Relaxed structures: I4/mcm Hf2Si(001) on Fm-3m CaO(100)

1 cell of Hf2Si(001) on 4 of CaO(100), with [010] along [011]; the film is strained by +3.7% and +3.7% in the plane and −1.8% along its normal. The learned potential PET-MAD placed the film on the substrate, for up to three pairs of terminations. DFT then relaxed up to 6 Å on each side of the interface, with the rest of the substrate held and the rest of the film rigid, and the same atoms of each slab alone.

The interface (32 Ca, 20 Hf, 32 O and 10 Si atoms), relaxed in r2SCAN+rVV10:
94
Lattice="6.7783 0 0 0 6.7783 0 0 0 44.8" pbc="T T F"
Ca 1.696 1.692 7.262
Ca 5.085 1.692 7.262
O -0.001 3.386 7.293
O 3.389 3.386 7.293
Ca 1.696 5.081 7.262
Ca 5.085 5.081 7.262
O -0.001 6.775 7.293
O 3.389 6.775 7.293
O 1.694 1.694 9.638
O 5.083 1.694 9.638
Ca 0.001 3.388 9.628
Ca 3.39 3.388 9.628
O 1.694 5.084 9.638
O 5.083 5.084 9.638
Ca 0.001 6.777 9.628
Ca 3.39 6.777 9.628
O 0 0 12.02
O 3.389 0 12.02
Ca 1.695 1.695 12.02
Ca 5.084 1.695 12.02
O 0 3.389 12.02
O 3.389 3.389 12.02
Ca 1.695 5.084 12.02
Ca 5.084 5.084 12.02
Ca 0 0 14.417
Ca 3.389 0 14.417
O 1.695 1.695 14.417
O 5.084 1.695 14.417
Ca 0 3.389 14.417
Ca 3.389 3.389 14.417
O 1.695 5.084 14.417
O 5.084 5.084 14.417
O 0 0 16.813
O 3.389 0 16.813
Ca 1.695 1.695 16.813
Ca 5.084 1.695 16.813
O 0 3.389 16.813
O 3.389 3.389 16.813
Ca 1.695 5.084 16.813
Ca 5.084 5.084 16.813
Ca 0 0 19.21
Ca 3.389 0 19.21
O 1.695 1.695 19.21
O 5.084 1.695 19.21
Ca 0 3.389 19.21
Ca 3.389 3.389 19.21
O 1.695 5.084 19.21
O 5.084 5.084 19.21
O 3.389 3.389 21.545
O 0.002 0.002 21.59
O 3.389 0.002 21.625
Ca 1.7 1.7 21.604
Ca 5.091 1.688 21.582
O 0.002 3.389 21.625
Ca 1.688 5.091 21.582
Ca 5.081 5.081 21.6
Ca 0 0 23.921
Ca 3.394 3.393 23.862
O 1.767 1.767 23.997
Ca 6.777 3.392 24.027
O 5.018 5.018 23.976
Ca 3.392 6.777 24.027
O 5.193 1.587 24.077
O 1.587 5.193 24.077
Hf 5.35 1.428 26.26
Hf 1.429 5.35 26.259
Hf 2.3 2.3 26.475
Hf 4.471 4.471 26.491
Si 3.388 0.002 27.495
Si 0.002 3.388 27.495
Hf 1.036 1.036 28.837
Hf 5.743 5.743 28.833
Hf 4.444 2.333 28.898
Hf 2.333 4.444 28.897
Si 3.388 0.001 30.145
Si 6.777 3.388 30.146
Hf 5.72 1.054 31.394
Hf 2.332 2.333 31.392
Hf 4.445 4.452 31.391
Hf 1.06 5.718 31.39
Si 3.387 0 32.657
Si 6.777 3.39 32.657
Hf 1.049 1.053 33.945
Hf 4.44 2.338 33.941
Hf 2.336 4.441 33.944
Hf 5.724 5.727 33.941
Si 3.388 0.001 35.178
Si 6.775 3.39 35.178
Hf 5.635 1.142 36.474
Hf 2.245 2.248 36.471
Hf 4.53 4.535 36.477
Hf 1.137 5.639 36.474
Si 3.387 0.004 37.581
Si 0 3.392 37.581

The strained slab of I4/mcm Hf2Si(001) alone (20 Hf and 10 Si atoms), relaxed in r2SCAN+rVV10:
30
Lattice="6.7783 0 0 0 6.7783 0 0 0 25.6" pbc="T T F"
Hf 5.725 1.058 7.245
Hf 2.335 2.336 7.245
Hf 4.448 4.449 7.245
Hf 1.058 5.724 7.244
Si 3.391 0.003 8.28
Si 0.002 3.392 8.28
Hf 1.06 1.06 9.608
Hf 4.449 2.334 9.608
Hf 2.334 4.449 9.608
Hf 5.723 5.723 9.607
Si 3.391 0.004 10.921
Si 0.001 3.391 10.922
Hf 5.723 1.056 12.181
Hf 2.334 2.336 12.178
Hf 4.447 4.455 12.177
Hf 1.062 5.721 12.176
Si 3.39 0.002 13.444
Si 0.001 3.393 13.443
Hf 1.052 1.056 14.731
Hf 4.443 2.341 14.728
Hf 2.338 4.443 14.731
Hf 5.726 5.73 14.728
Si 3.391 0.003 15.964
Si 6.777 3.393 15.964
Hf 5.638 1.145 17.261
Hf 2.247 2.251 17.258
Hf 4.533 4.537 17.263
Hf 1.14 5.642 17.261
Si 3.39 0.006 18.367
Si 0.003 3.395 18.368

The interface (32 Ca, 20 Hf, 32 O and 10 Si atoms), relaxed in r2SCAN+rVV10:
94
Lattice="6.7783 0 0 0 6.7783 0 0 0 43.2" pbc="T T F"
Ca 1.696 1.692 6.594
Ca 5.085 1.692 6.594
O -0.001 3.386 6.625
O 3.389 3.386 6.625
Ca 1.696 5.081 6.594
Ca 5.085 5.081 6.594
O -0.001 6.775 6.625
O 3.389 6.775 6.625
O 1.694 1.694 8.97
O 5.083 1.694 8.97
Ca 0.001 3.388 8.96
Ca 3.39 3.388 8.96
O 1.694 5.084 8.97
O 5.083 5.084 8.97
Ca 0.001 6.777 8.96
Ca 3.39 6.777 8.96
O 0 0 11.352
O 3.389 0 11.352
Ca 1.695 1.695 11.352
Ca 5.084 1.695 11.352
O 0 3.389 11.352
O 3.389 3.389 11.352
Ca 1.695 5.084 11.352
Ca 5.084 5.084 11.352
Ca 0 0 13.748
Ca 3.389 0 13.748
O 1.695 1.695 13.748
O 5.084 1.695 13.748
Ca 0 3.389 13.748
Ca 3.389 3.389 13.748
O 1.695 5.084 13.748
O 5.084 5.084 13.748
O 0 0 16.145
O 3.389 0 16.145
Ca 1.695 1.695 16.145
Ca 5.084 1.695 16.145
O 0 3.389 16.145
O 3.389 3.389 16.145
Ca 1.695 5.084 16.145
Ca 5.084 5.084 16.145
Ca 0 0 18.541
Ca 3.389 0 18.541
O 1.695 1.695 18.541
O 5.084 1.695 18.541
Ca 0 3.389 18.541
Ca 3.389 3.389 18.541
O 1.695 5.084 18.541
O 5.084 5.084 18.541
O 3.394 0.004 20.94
Ca 1.696 1.695 20.918
Ca 5.085 1.695 20.926
O 3.386 3.393 20.94
O 6.775 3.385 20.941
Ca 1.696 5.084 20.926
Ca 5.085 5.084 20.918
O 0.005 6.774 20.941
O 5.086 1.695 23.184
O 1.697 5.085 23.184
Ca 3.445 0.054 23.349
Ca 6.726 3.335 23.349
Ca 3.337 3.444 23.349
Ca 0.056 6.725 23.349
O 1.697 1.695 23.382
O 5.086 5.084 23.382
Si 1.698 1.695 25.274
Si 5.087 5.084 25.274
Hf 6.199 0.584 26.643
Hf 3.978 2.805 26.643
Hf 0.588 3.973 26.643
Hf 2.809 6.194 26.643
Si 1.699 1.695 27.873
Si 5.088 5.084 27.874
Hf 4.035 0.642 29.101
Hf 6.141 2.748 29.102
Hf 2.753 4.031 29.102
Hf 0.646 6.137 29.102
Si 1.699 1.696 30.393
Si 5.088 5.083 30.394
Hf 6.148 0.635 31.651
Hf 4.03 2.748 31.655
Hf 0.642 4.028 31.653
Hf 2.755 6.146 31.652
Si 1.7 1.695 32.934
Si 5.09 5.083 32.934
Hf 4.03 0.637 34.218
Hf 6.146 2.753 34.22
Hf 2.758 4.026 34.218
Hf 0.639 6.144 34.219
Si 1.699 1.696 35.475
Si 5.087 5.083 35.475
Hf 6.171 0.608 36.593
Hf 4.002 2.778 36.592
Hf 0.617 4.009 36.589
Hf 2.78 6.168 36.594

The strained slab of I4/mcm Hf2Si(001) alone (20 Hf and 10 Si atoms), relaxed in r2SCAN+rVV10:
30
Lattice="6.7783 0 0 0 6.7783 0 0 0 25.6" pbc="T T F"
Si 1.704 1.693 7.253
Si 5.093 5.082 7.254
Hf 6.228 0.558 8.381
Hf 3.958 2.828 8.381
Hf 0.569 3.948 8.381
Hf 2.838 6.217 8.381
Si 1.704 1.693 9.642
Si 5.093 5.082 9.643
Hf 4.04 0.64 10.875
Hf 6.147 2.746 10.876
Hf 2.758 4.029 10.875
Hf 0.651 6.135 10.875
Si 1.704 1.694 12.185
Si 5.092 5.081 12.186
Hf 6.153 0.633 13.416
Hf 4.035 2.746 13.42
Hf 0.646 4.026 13.418
Hf 2.76 6.144 13.417
Si 1.705 1.693 14.7
Si 5.095 5.081 14.699
Hf 4.034 0.635 15.983
Hf 6.15 2.751 15.986
Hf 2.763 4.024 15.983
Hf 0.644 6.142 15.984
Si 1.704 1.694 17.24
Si 5.091 5.081 17.24
Hf 6.176 0.606 18.358
Hf 4.007 2.776 18.357
Hf 0.621 4.007 18.355
Hf 2.785 6.166 18.36

The interface (32 Ca, 20 Hf, 32 O and 10 Si atoms), relaxed in r2SCAN+rVV10:
94
Lattice="6.7783 0 0 0 6.7783 0 0 0 44.8" pbc="T T F"
Ca 1.696 1.692 6.747
Ca 5.085 1.692 6.747
Ca 1.696 5.081 6.747
Ca 5.085 5.081 6.747
O -0.001 3.386 6.777
O 3.389 3.386 6.777
O -0.001 6.775 6.777
O 3.389 6.775 6.777
O 1.694 1.694 9.122
O 5.083 1.694 9.122
Ca 0.001 3.388 9.112
Ca 3.39 3.388 9.112
O 1.694 5.084 9.122
O 5.083 5.084 9.122
Ca 0.001 6.777 9.112
Ca 3.39 6.777 9.112
O 0 0 11.504
O 3.389 0 11.504
Ca 1.695 1.695 11.504
Ca 5.084 1.695 11.504
O 0 3.389 11.504
O 3.389 3.389 11.504
Ca 1.695 5.084 11.504
Ca 5.084 5.084 11.504
Ca 0 0 13.901
Ca 3.389 0 13.901
O 1.695 1.695 13.901
O 5.084 1.695 13.901
Ca 0 3.389 13.901
Ca 3.389 3.389 13.901
O 1.695 5.084 13.901
O 5.084 5.084 13.901
O 0 0 16.297
O 3.389 0 16.297
Ca 1.695 1.695 16.297
Ca 5.084 1.695 16.297
O 0 3.389 16.297
O 3.389 3.389 16.297
Ca 1.695 5.084 16.297
Ca 5.084 5.084 16.297
Ca 0 0 18.694
Ca 3.389 0 18.694
O 1.695 1.695 18.694
O 5.084 1.695 18.694
Ca 0 3.389 18.694
Ca 3.389 3.389 18.694
O 1.695 5.084 18.694
O 5.084 5.084 18.694
Ca 1.695 1.695 21.079
Ca 5.084 1.695 21.057
O 0.012 3.408 21.092
O 3.372 3.401 21.092
Ca 1.695 5.084 21.077
Ca 5.084 5.084 21.079
O 0.019 6.768 21.092
O 3.379 6.761 21.092
O 1.696 1.696 23.353
O 5.085 1.696 23.35
O 5.085 5.085 23.353
Ca 3.475 0.01 23.483
Ca 6.77 0.086 23.483
Ca 3.399 3.305 23.484
Ca 6.694 3.381 23.484
O 1.696 5.085 23.64
Si 1.697 5.086 25.441
Hf 2.716 0.551 26.956
Hf 0.68 2.844 26.957
Hf 3.941 4.069 26.956
Hf 6.233 6.104 26.957
Si 5.087 1.698 27.964
Si 1.698 5.086 28.166
Hf 0.633 0.644 29.36
Hf 2.763 2.752 29.36
Hf 6.141 4.021 29.36
Hf 4.033 6.152 29.36
Si 5.087 1.699 30.657
Si 1.697 5.086 30.659
Hf 2.758 0.638 31.922
Hf 0.64 2.751 31.926
Hf 4.03 4.031 31.924
Hf 6.143 6.149 31.923
Si 5.088 1.698 33.221
Si 1.699 5.086 33.163
Hf 0.637 0.656 34.482
Hf 2.758 2.742 34.486
Hf 6.131 4.026 34.483
Hf 4.044 6.146 34.484
Si 1.695 5.088 35.668
Si 5.089 1.699 35.84
Hf 2.752 0.527 36.901
Hf 0.647 2.869 36.904
Hf 3.913 4.037 36.903
Hf 6.253 6.141 36.901
Si 1.696 5.094 38.108

The strained slab of I4/mcm Hf2Si(001) alone (20 Hf and 10 Si atoms), relaxed in r2SCAN+rVV10:
30
Lattice="6.7783 0 0 0 6.7783 0 0 0 25.6" pbc="T T F"
Si 1.7 5.086 6.622
Hf 2.749 0.564 7.821
Hf 0.65 2.83 7.821
Hf 3.956 4.037 7.821
Hf 6.222 6.137 7.821
Si 5.089 1.698 8.856
Si 1.7 5.087 9.027
Hf 0.638 0.642 10.233
Hf 2.763 2.753 10.233
Hf 6.145 4.024 10.233
Hf 4.034 6.149 10.233
Si 5.089 1.699 11.542
Si 1.699 5.086 11.557
Hf 2.76 0.638 12.795
Hf 0.642 2.751 12.8
Hf 4.032 4.03 12.797
Hf 6.145 6.149 12.797
Si 1.701 5.086 14.036
Si 5.09 1.698 14.094
Hf 0.639 0.656 15.355
Hf 2.76 2.742 15.36
Hf 6.133 4.026 15.357
Hf 4.045 6.146 15.357
Si 1.697 5.088 16.541
Si 5.091 1.699 16.714
Hf 2.753 0.527 17.775
Hf 0.648 2.869 17.778
Hf 3.914 4.037 17.777
Hf 6.255 6.141 17.774
Si 1.698 5.094 18.981
